Relaxed structures: NaLaBiI

One point defect at a time was put into NaLaBiI: Bi vacancy; I-on-Bi antisite; I vacancy. The perfect cell has 32 atoms. Its lattice was held, and the atoms relaxed.

A neutral Bi vacancy in NaLaBiI (P4/mmm), 32-atom cell, relaxed in PBE (VASP):
{"group": "I4/mmm", "cell": {"a": 13.169, "c": 13.384}, "sites": [["Bi", "2b", 0, 0, 0.5], ["Bi", "4c", 0, 0.5, 0], ["Bi", "8h", 0.2487, 0.2487, 0], ["I", "16n", 0, 0.2475, 0.2481], ["La", "8i", 0, 0.2545, 0], ["La", "8j", 0, 0.2482, 0.5], ["Na", "4d", 0, 0.5, 0.25], ["Na", "4e", 0, 0, 0.2425], ["Na", "8f", 0.25, 0.25, 0.25]]}

A neutral I-on-Bi antisite in NaLaBiI (P4/mmm), 32-atom cell, relaxed in PBE (VASP):
{"group": "I4/mmm", "cell": {"a": 13.169, "c": 13.384}, "sites": [["Bi", "2b", 0, 0, 0.5], ["Bi", "4c", 0, 0.5, 0], ["Bi", "8h", 0.2484, 0.2484, 0], ["I", "2a", 0, 0, 0], ["I", "16n", 0, 0.2458, 0.2478], ["La", "8i", 0, 0.2613, 0], ["La", "8j", 0, 0.2477, 0.5], ["Na", "4d", 0, 0.5, 0.25], ["Na", "4e", 0, 0, 0.2652], ["Na", "8f", 0.25, 0.25, 0.25]]}

A neutral I vacancy in NaLaBiI (P4/mmm), 32-atom cell, relaxed in PBE (VASP):
{"group": "I4/mmm", "cell": {"a": 13.169, "c": 13.384}, "sites": [["Bi", "16n", 0, 0.2486, 0.2459], ["I", "2b", 0, 0, 0.5], ["I", "4c", 0, 0.5, 0], ["I", "8h", 0.2483, 0.2483, 0.5], ["La", "4d", 0, 0.5, 0.25], ["La", "4e", 0, 0, 0.2584], ["La", "8f", 0.25, 0.25, 0.25], ["Na", "8i", 0, 0.2545, 0], ["Na", "8j", 0, 0.2514, 0.5]]}
